Relaxed surfaces of Pd17Se15 (Pm-3m)

Miller indices refer to the conventional cell with roughly a = 10.6 Å. A slab's termination, or an adsorbate's site, needn't be the most stable one. Unless it was free, the lattice is the bulk crystal's, which may come from another functional.

A (110) slab with C added as an adsorbate (CPd68Se60), relaxed in r2SCAN with the first 69 atoms held:
129
Lattice="10.6952 0 0 0 15.1253 0 0 0 31.8435" pbc="T T F"
Se 0 15.054 6.286
Se 5.348 0.099 7.077
Pd 1.413 1.451 7.61
Pd 9.283 1.451 7.61
Pd 1.381 13.514 7.599
Pd 9.314 13.514 7.599
Se 3.535 2.464 8.369
Se 7.161 2.464 8.369
Se 3.558 12.674 8.396
Se 7.137 12.674 8.396
Pd 5.348 10.867 8.551
Se 3.208 9.278 8.85
Se 7.488 9.278 8.85
Pd 3.719 0.025 8.866
Pd 6.976 0.025 8.866
Se 2.933 5.915 8.899
Se 7.762 5.915 8.899
Pd 5.348 5.822 9.198
Pd 1.689 3.806 9.429
Pd 9.006 3.806 9.429
Se 0 2.024 9.47
Pd 1.806 11.292 9.506
Pd 8.89 11.292 9.506
Se 0 13.022 9.523
Pd 5.348 8.474 9.898
Pd 2.813 7.591 10.703
Pd 7.882 7.591 10.703
Se 5.348 4.075 10.817
Se 0 5.081 10.834
Se 0 10.038 10.784
Pd 3.738 2.267 10.887
Pd 6.957 2.267 10.887
Pd 0 7.566 10.945
Se 5.348 11.265 11.013
Pd 3.712 13.038 10.992
Pd 6.983 13.038 10.992
Pd 0 0.018 11.093
Se 2.511 0.077 11.076
Se 8.184 0.077 11.076
Pd 1.592 3.833 12.408
Pd 9.103 3.833 12.408
Pd 1.567 11.326 12.437
Pd 9.128 11.326 12.437
Se 2.89 5.882 12.492
Se 7.806 5.882 12.492
Se 2.904 9.297 12.523
Se 7.792 9.297 12.523
Pd 5.348 5.771 12.606
Pd 5.348 9.438 12.664
Se 0 1.921 12.844
Se 0 13.259 12.859
Pd 3.68 0.021 13.281
Pd 7.015 0.021 13.281
Se 3.546 2.553 13.391
Se 7.149 2.553 13.391
Se 0 7.625 13.424
Se 3.496 12.626 13.453
Se 7.199 12.626 13.453
Se 5.348 7.578 14.283
Pd 1.586 6.052 14.565
Pd 9.109 6.052 14.565
Pd 1.617 9.13 14.608
Pd 9.079 9.13 14.608
Pd 1.617 1.567 14.736
Pd 9.079 1.567 14.736
Pd 5.348 3.813 14.655
Pd 5.348 11.375 14.688
Pd 1.586 13.615 14.779
Pd 9.109 13.615 14.779
Se 5.349 0.006 15.062
Se -0.001 0.065 15.921
Se 3.507 5.058 15.898
Se 7.189 5.072 15.917
Pd 7.017 7.588 16.049
Se 3.55 10.109 15.965
Se 7.144 10.121 15.976
Pd 3.691 7.58 16.069
Se 0.01 5.705 16.467
Se 0 9.486 16.477
Pd 5.354 1.87 16.673
Pd 5.356 13.318 16.744
Se 2.906 1.724 16.816
Se 7.794 1.757 16.814
Se 2.897 13.431 16.839
Pd 1.57 3.759 16.909
Pd 9.138 3.778 16.92
Pd 1.588 11.393 16.937
Pd 9.119 11.421 16.918
Se 7.808 13.467 16.858
Pd 0 7.594 18.238
Se 8.185 7.622 18.25
Se 2.527 7.608 18.29
Pd 10.68 0.019 18.4
Se 5.372 3.649 18.38
Pd 3.743 5.431 18.358
Pd 7.022 5.428 18.409
Pd 3.759 9.805 18.461
Pd 6.972 9.823 18.493
Se 5.358 11.631 18.55
Se 0.007 12.668 18.518
Pd 2.78 0 18.627
Pd 7.838 0.082 18.642
Se 0.016 2.483 18.561
Pd 5.292 1.032 19.525
Se 0.054 5.463 19.758
Se 10.586 9.634 19.777
Pd 8.933 11.451 19.834
Pd 1.851 3.713 19.863
Pd 8.949 3.753 19.864
Pd 1.681 11.334 19.921
Pd 5.303 13.447 20.109
Se 2.896 13.459 20.446
Se 7.716 13.537 20.441
Se 3.102 1.63 20.469
Pd 3.758 7.575 20.469
Pd 7.001 7.597 20.455
Se 7.554 1.761 20.554
Pd 5.644 3.385 20.849
Se 3.651 5.047 20.934
Se 3.533 10.022 20.988
Se 7.312 5.207 21.101
Se 7.26 10.006 21.053
Pd 1.533 6.162 21.722
Pd 1.415 8.975 21.65
Pd 9.595 5.986 21.827
Pd 9.461 8.881 21.759
Se 5.376 7.605 22.249
C 0.19 7.518 22.446
Se 9.772 7.455 23.938

A (110) slab with C added as an adsorbate (CPd68Se60), relaxed in r2SCAN with the first 69 atoms held:
129
Lattice="10.6952 0 0 0 15.1253 0 0 0 31.8435" pbc="T T F"
Se 0 15.054 6.286
Se 5.348 0.099 7.077
Pd 1.413 1.451 7.61
Pd 9.283 1.451 7.61
Pd 1.381 13.514 7.599
Pd 9.314 13.514 7.599
Se 3.535 2.464 8.369
Se 7.161 2.464 8.369
Se 3.558 12.674 8.396
Se 7.137 12.674 8.396
Pd 5.348 10.867 8.551
Se 3.208 9.278 8.85
Se 7.488 9.278 8.85
Pd 3.719 0.025 8.866
Pd 6.976 0.025 8.866
Se 2.933 5.915 8.899
Se 7.762 5.915 8.899
Pd 5.348 5.822 9.198
Pd 1.689 3.806 9.429
Pd 9.006 3.806 9.429
Se 0 2.024 9.47
Pd 1.806 11.292 9.506
Pd 8.89 11.292 9.506
Se 0 13.022 9.523
Pd 5.348 8.474 9.898
Pd 2.813 7.591 10.703
Pd 7.882 7.591 10.703
Se 5.348 4.075 10.817
Se 0 5.081 10.834
Se 0 10.038 10.784
Pd 3.738 2.267 10.887
Pd 6.957 2.267 10.887
Pd 0 7.566 10.945
Se 5.348 11.265 11.013
Pd 3.712 13.038 10.992
Pd 6.983 13.038 10.992
Pd 0 0.018 11.093
Se 2.511 0.077 11.076
Se 8.184 0.077 11.076
Pd 1.592 3.833 12.408
Pd 9.103 3.833 12.408
Pd 1.567 11.326 12.437
Pd 9.128 11.326 12.437
Se 2.89 5.882 12.492
Se 7.806 5.882 12.492
Se 2.904 9.297 12.523
Se 7.792 9.297 12.523
Pd 5.348 5.771 12.606
Pd 5.348 9.438 12.664
Se 0 1.921 12.844
Se 0 13.259 12.859
Pd 3.68 0.021 13.281
Pd 7.015 0.021 13.281
Se 3.546 2.553 13.391
Se 7.149 2.553 13.391
Se 0 7.625 13.424
Se 3.496 12.626 13.453
Se 7.199 12.626 13.453
Se 5.348 7.578 14.283
Pd 1.586 6.052 14.565
Pd 9.109 6.052 14.565
Pd 1.617 9.13 14.608
Pd 9.079 9.13 14.608
Pd 1.617 1.567 14.736
Pd 9.079 1.567 14.736
Pd 5.348 3.813 14.655
Pd 5.348 11.375 14.688
Pd 1.586 13.615 14.779
Pd 9.109 13.615 14.779
Se 5.348 0.018 15.071
Se 0 0.06 15.918
Se 3.525 5.062 15.918
Se 7.171 5.062 15.918
Pd 3.676 7.582 16.041
Pd 7.019 7.582 16.041
Se 3.539 10.116 15.954
Se 7.156 10.116 15.954
Se 0 5.693 16.478
Se 0 9.485 16.49
Pd 5.348 1.923 16.71
Pd 5.348 13.259 16.731
Se 2.885 1.74 16.848
Se 7.81 1.74 16.848
Pd 1.588 3.788 16.931
Pd 9.107 3.788 16.931
Pd 1.586 11.392 16.948
Pd 9.109 11.392 16.948
Se 2.882 13.442 16.868
Se 7.813 13.442 16.868
Pd 0 7.592 18.226
Se 2.503 7.596 18.23
Se 8.192 7.596 18.23
Pd 0 0.033 18.404
Pd 3.734 5.43 18.417
Pd 6.962 5.43 18.417
Pd 3.734 9.757 18.443
Pd 6.961 9.757 18.443
Se 0 2.538 18.512
Se 0 12.652 18.524
Pd 5.348 0.038 18.587
Se 5.348 3.636 18.552
Se 5.348 11.551 18.583
Pd 2.699 0.033 18.675
Pd 7.996 0.033 18.675
Se 0 5.611 19.844
Pd 1.694 3.842 19.897
Pd 9.002 3.842 19.897
Se 0 9.576 19.861
Pd 1.693 11.347 19.912
Pd 9.003 11.347 19.912
Pd 5.348 1.925 20.449
Pd 3.699 7.59 20.442
Pd 6.996 7.59 20.442
C 5.348 0.04 20.488
Se 2.829 1.738 20.518
Se 7.867 1.738 20.518
Pd 5.348 13.28 20.453
Se 2.827 13.458 20.525
Se 7.868 13.458 20.525
Se 3.541 5.152 20.946
Se 7.154 5.152 20.946
Se 3.536 10.029 20.968
Se 7.159 10.029 20.968
Pd 1.405 6.086 21.746
Pd 9.291 6.086 21.746
Pd 1.407 9.084 21.758
Pd 9.288 9.084 21.758
Se 5.348 7.595 22.216
Se 0 7.582 23.118

A (110) slab with C added as an adsorbate (CPd68Se60), relaxed in r2SCAN with the first 69 atoms held:
129
Lattice="10.6952 0 0 0 15.1253 0 0 0 31.8435" pbc="T T F"
Se 0 15.054 6.286
Se 5.348 0.099 7.077
Pd 1.413 1.451 7.61
Pd 9.283 1.451 7.61
Pd 1.381 13.514 7.599
Pd 9.314 13.514 7.599
Se 3.535 2.464 8.369
Se 7.161 2.464 8.369
Se 3.558 12.674 8.396
Se 7.137 12.674 8.396
Pd 5.348 10.867 8.551
Se 3.208 9.278 8.85
Se 7.488 9.278 8.85
Pd 3.719 0.025 8.866
Pd 6.976 0.025 8.866
Se 2.933 5.915 8.899
Se 7.762 5.915 8.899
Pd 5.348 5.822 9.198
Pd 1.689 3.806 9.429
Pd 9.006 3.806 9.429
Se 0 2.024 9.47
Pd 1.806 11.292 9.506
Pd 8.89 11.292 9.506
Se 0 13.022 9.523
Pd 5.348 8.474 9.898
Pd 2.813 7.591 10.703
Pd 7.882 7.591 10.703
Se 5.348 4.075 10.817
Se 0 5.081 10.834
Se 0 10.038 10.784
Pd 3.738 2.267 10.887
Pd 6.957 2.267 10.887
Pd 0 7.566 10.945
Se 5.348 11.265 11.013
Pd 3.712 13.038 10.992
Pd 6.983 13.038 10.992
Pd 0 0.018 11.093
Se 2.511 0.077 11.076
Se 8.184 0.077 11.076
Pd 1.592 3.833 12.408
Pd 9.103 3.833 12.408
Pd 1.567 11.326 12.437
Pd 9.128 11.326 12.437
Se 2.89 5.882 12.492
Se 7.806 5.882 12.492
Se 2.904 9.297 12.523
Se 7.792 9.297 12.523
Pd 5.348 5.771 12.606
Pd 5.348 9.438 12.664
Se 0 1.921 12.844
Se 0 13.259 12.859
Pd 3.68 0.021 13.281
Pd 7.015 0.021 13.281
Se 3.546 2.553 13.391
Se 7.149 2.553 13.391
Se 0 7.625 13.424
Se 3.496 12.626 13.453
Se 7.199 12.626 13.453
Se 5.348 7.578 14.283
Pd 1.586 6.052 14.565
Pd 9.109 6.052 14.565
Pd 1.617 9.13 14.608
Pd 9.079 9.13 14.608
Pd 1.617 1.567 14.736
Pd 9.079 1.567 14.736
Pd 5.348 3.813 14.655
Pd 5.348 11.375 14.688
Pd 1.586 13.615 14.779
Pd 9.109 13.615 14.779
Se 5.352 0.022 15.058
Se 0 0.063 15.924
Se 3.516 5.072 15.929
Se 7.174 5.065 15.875
Se 7.151 10.135 15.948
Pd 7.028 7.596 16.004
Se 3.558 10.102 15.984
Pd 3.698 7.582 16.097
Se 0.014 5.719 16.501
Se 0.018 9.489 16.498
Pd 5.358 1.861 16.702
Pd 5.357 13.323 16.714
Se 2.904 1.742 16.805
Se 7.798 1.752 16.825
Se 2.906 13.441 16.829
Pd 1.576 3.776 16.914
Pd 9.095 3.809 16.933
Pd 1.582 11.407 16.94
Pd 9.14 11.413 16.95
Se 7.811 13.458 16.855
Se 8.221 7.738 18.139
Pd 0.056 7.631 18.282
Pd 0.001 0.051 18.409
Pd 3.73 5.419 18.443
Pd 6.959 5.546 18.383
Se 2.607 7.643 18.358
Pd 6.973 9.897 18.45
Se 10.685 2.528 18.499
Se 5.309 3.574 18.496
Pd 3.762 9.86 18.501
Pd 2.834 0.038 18.609
Pd 7.843 0.056 18.643
Se 5.345 11.709 18.569
Se 0.019 12.691 18.571
Pd 8.903 3.88 19.836
Pd 5.379 13.829 19.825
Pd 5.316 1.45 19.851
Pd 1.727 3.724 19.885
Se 0.023 5.612 19.9
Se 0.127 9.68 19.893
Pd 1.807 11.489 19.888
Pd 9.004 11.43 19.962
C 7.56 5.385 20.268
Pd 7 7.566 20.273
Se 2.929 1.632 20.459
Se 7.676 1.689 20.549
Se 3.022 13.577 20.477
Se 7.748 13.555 20.485
Pd 3.781 7.435 20.635
Pd 6.28 4.067 20.892
Se 7.193 10.029 20.945
Se 3.511 5.012 20.988
Se 3.501 9.946 21.02
Pd 8.935 5.946 21.612
Pd 9.296 9.031 21.641
Pd 1.397 8.845 21.747
Pd 1.345 5.905 21.885
Se 5.643 7.415 22.307
Se 6.702 5.38 23.01
Se 10.499 7.44 23.061

A (110) slab with CH3 added as an adsorbate (CH3Pd68Se60), relaxed in r2SCAN with the first 69 atoms held:
132
Lattice="10.6952 0 0 0 15.1253 0 0 0 31.8435" pbc="T T F"
Se 0 15.054 6.286
Se 5.348 0.099 7.077
Pd 1.413 1.451 7.61
Pd 9.283 1.451 7.61
Pd 1.381 13.514 7.599
Pd 9.314 13.514 7.599
Se 3.535 2.464 8.369
Se 7.161 2.464 8.369
Se 3.558 12.674 8.396
Se 7.137 12.674 8.396
Pd 5.348 10.867 8.551
Se 3.208 9.278 8.85
Se 7.488 9.278 8.85
Pd 3.719 0.025 8.866
Pd 6.976 0.025 8.866
Se 2.933 5.915 8.899
Se 7.762 5.915 8.899
Pd 5.348 5.822 9.198
Pd 1.689 3.806 9.429
Pd 9.006 3.806 9.429
Se 0 2.024 9.47
Pd 1.806 11.292 9.506
Pd 8.89 11.292 9.506
Se 0 13.022 9.523
Pd 5.348 8.474 9.898
Pd 2.813 7.591 10.703
Pd 7.882 7.591 10.703
Se 5.348 4.075 10.817
Se 0 5.081 10.834
Se 0 10.038 10.784
Pd 3.738 2.267 10.887
Pd 6.957 2.267 10.887
Pd 0 7.566 10.945
Se 5.348 11.265 11.013
Pd 3.712 13.038 10.992
Pd 6.983 13.038 10.992
Pd 0 0.018 11.093
Se 2.511 0.077 11.076
Se 8.184 0.077 11.076
Pd 1.592 3.833 12.408
Pd 9.103 3.833 12.408
Pd 1.567 11.326 12.437
Pd 9.128 11.326 12.437
Se 2.89 5.882 12.492
Se 7.806 5.882 12.492
Se 2.904 9.297 12.523
Se 7.792 9.297 12.523
Pd 5.348 5.771 12.606
Pd 5.348 9.438 12.664
Se 0 1.921 12.844
Se 0 13.259 12.859
Pd 3.68 0.021 13.281
Pd 7.015 0.021 13.281
Se 3.546 2.553 13.391
Se 7.149 2.553 13.391
Se 0 7.625 13.424
Se 3.496 12.626 13.453
Se 7.199 12.626 13.453
Se 5.348 7.578 14.283
Pd 1.586 6.052 14.565
Pd 9.109 6.052 14.565
Pd 1.617 9.13 14.608
Pd 9.079 9.13 14.608
Pd 1.617 1.567 14.736
Pd 9.079 1.567 14.736
Pd 5.348 3.813 14.655
Pd 5.348 11.375 14.688
Pd 1.586 13.615 14.779
Pd 9.109 13.615 14.779
Se 5.348 0.016 15.052
Se 0 0.065 15.919
Se 3.493 5.072 15.885
Se 7.202 5.072 15.885
Se 3.548 10.11 15.953
Se 7.147 10.11 15.953
Pd 3.707 7.582 16.111
Pd 6.988 7.582 16.111
Se 0 5.726 16.494
Se 0 9.476 16.507
Pd 5.348 1.881 16.66
Pd 5.348 13.341 16.728
Se 2.903 1.746 16.808
Se 7.792 1.746 16.808
Se 2.888 13.448 16.845
Se 7.807 13.448 16.845
Pd 1.558 3.777 16.884
Pd 9.137 3.777 16.884
Pd 1.582 11.4 16.918
Pd 9.113 11.4 16.918
Se 5.348 3.696 18.31
Pd 3.735 5.498 18.347
Pd 6.96 5.498 18.347
Pd 0 7.6 18.291
Pd 0 0.014 18.4
Se 2.55 7.666 18.356
Se 8.145 7.666 18.356
Pd 3.742 9.87 18.464
Pd 6.954 9.87 18.464
Se 5.348 11.677 18.533
Se 0 12.663 18.503
Pd 2.814 0.043 18.626
Pd 7.881 0.043 18.626
Se 0 2.479 18.553
Pd 5.348 0.931 19.428
Pd 1.803 3.728 19.797
Pd 8.892 3.728 19.797
Se 0 5.46 19.807
Se 0 9.612 19.897
Pd 1.683 11.414 19.887
Pd 9.013 11.414 19.887
Pd 5.348 13.422 20.153
Se 2.928 13.512 20.437
Se 7.767 13.512 20.437
Se 3.209 1.726 20.479
Se 7.486 1.726 20.479
Pd 3.725 7.588 20.631
Pd 6.97 7.588 20.631
Pd 5.348 3.311 20.787
Se 3.543 5.1 20.916
Se 7.152 5.1 20.916
Se 3.501 10.07 20.955
Se 7.195 10.07 20.955
Pd 1.409 8.999 21.749
Pd 9.287 8.999 21.749
Pd 1.367 5.902 21.755
Pd 9.328 5.902 21.755
Se 5.348 7.822 22.485
H 5.348 5.314 23.103
Se 0 7.458 23.055
C 5.348 6.248 23.653
H 4.455 6.328 24.269
H 6.24 6.328 24.269

A (110) slab with CH3 added as an adsorbate (CH3Pd68Se60), relaxed in r2SCAN with the first 69 atoms held:
132
Lattice="10.6952 0 0 0 15.1253 0 0 0 31.8435" pbc="T T F"
Se 0 15.054 6.286
Se 5.348 0.099 7.077
Pd 1.413 1.451 7.61
Pd 9.283 1.451 7.61
Pd 1.381 13.514 7.599
Pd 9.314 13.514 7.599
Se 3.535 2.464 8.369
Se 7.161 2.464 8.369
Se 3.558 12.674 8.396
Se 7.137 12.674 8.396
Pd 5.348 10.867 8.551
Se 3.208 9.278 8.85
Se 7.488 9.278 8.85
Pd 3.719 0.025 8.866
Pd 6.976 0.025 8.866
Se 2.933 5.915 8.899
Se 7.762 5.915 8.899
Pd 5.348 5.822 9.198
Pd 1.689 3.806 9.429
Pd 9.006 3.806 9.429
Se 0 2.024 9.47
Pd 1.806 11.292 9.506
Pd 8.89 11.292 9.506
Se 0 13.022 9.523
Pd 5.348 8.474 9.898
Pd 2.813 7.591 10.703
Pd 7.882 7.591 10.703
Se 5.348 4.075 10.817
Se 0 5.081 10.834
Se 0 10.038 10.784
Pd 3.738 2.267 10.887
Pd 6.957 2.267 10.887
Pd 0 7.566 10.945
Se 5.348 11.265 11.013
Pd 3.712 13.038 10.992
Pd 6.983 13.038 10.992
Pd 0 0.018 11.093
Se 2.511 0.077 11.076
Se 8.184 0.077 11.076
Pd 1.592 3.833 12.408
Pd 9.103 3.833 12.408
Pd 1.567 11.326 12.437
Pd 9.128 11.326 12.437
Se 2.89 5.882 12.492
Se 7.806 5.882 12.492
Se 2.904 9.297 12.523
Se 7.792 9.297 12.523
Pd 5.348 5.771 12.606
Pd 5.348 9.438 12.664
Se 0 1.921 12.844
Se 0 13.259 12.859
Pd 3.68 0.021 13.281
Pd 7.015 0.021 13.281
Se 3.546 2.553 13.391
Se 7.149 2.553 13.391
Se 0 7.625 13.424
Se 3.496 12.626 13.453
Se 7.199 12.626 13.453
Se 5.348 7.578 14.283
Pd 1.586 6.052 14.565
Pd 9.109 6.052 14.565
Pd 1.617 9.13 14.608
Pd 9.079 9.13 14.608
Pd 1.617 1.567 14.736
Pd 9.079 1.567 14.736
Pd 5.348 3.813 14.655
Pd 5.348 11.375 14.688
Pd 1.586 13.615 14.779
Pd 9.109 13.615 14.779
Se 5.348 0.013 15.06
Se 0 0.061 15.919
Se 3.497 5.067 15.892
Se 7.196 5.064 15.89
Se 3.551 10.12 15.962
Se 7.147 10.114 15.951
Pd 3.677 7.585 16.053
Pd 7.012 7.582 16.063
Se 10.693 5.69 16.482
Se 0.003 9.49 16.504
Pd 5.349 1.872 16.683
Pd 5.35 13.335 16.743
Se 2.907 1.743 16.821
Se 7.791 1.732 16.821
Pd 1.565 3.766 16.912
Pd 9.126 3.761 16.903
Pd 9.096 11.399 16.937
Se 2.89 13.469 16.86
Se 7.804 13.451 16.851
Pd 1.598 11.403 16.952
Se 2.504 7.646 18.249
Pd 10.684 7.577 18.239
Se 5.347 3.7 18.336
Pd 6.97 5.483 18.349
Se 8.173 7.646 18.27
Pd 10.683 0.005 18.4
Pd 3.711 5.48 18.354
Pd 3.73 9.838 18.473
Pd 6.958 9.838 18.456
Se 5.353 11.643 18.546
Se 10.687 12.635 18.495
Pd 7.887 0.037 18.646
Se 10.685 2.484 18.562
Pd 2.8 0.1 18.664
Pd 5.358 0.941 19.475
Pd 8.877 3.747 19.831
Pd 1.772 3.784 19.832
Se 10.665 5.49 19.83
Se 10.646 9.534 19.917
Pd 9.02 11.363 19.924
Pd 1.604 11.301 19.964
Pd 5.419 13.406 20.187
Se 2.958 13.412 20.351
Se 7.506 1.723 20.499
Se 3.192 1.806 20.481
Pd 3.717 7.577 20.464
Pd 6.965 7.585 20.488
Se 7.804 13.486 20.453
Pd 5.323 3.333 20.816
Se 3.538 5.137 20.963
Se 7.123 5.113 20.955
Se 3.499 9.982 20.996
Se 7.153 10.023 20.975
Pd 1.354 5.94 21.768
Pd 9.298 5.923 21.779
Pd 1.382 8.983 21.765
Pd 9.244 8.979 21.781
C 2.513 13.97 22.182
H 1.464 14.249 22.202
Se 5.328 7.684 22.268
H 3.144 14.807 22.46
H 2.7 13.105 22.813
Se 10.669 7.459 23.113
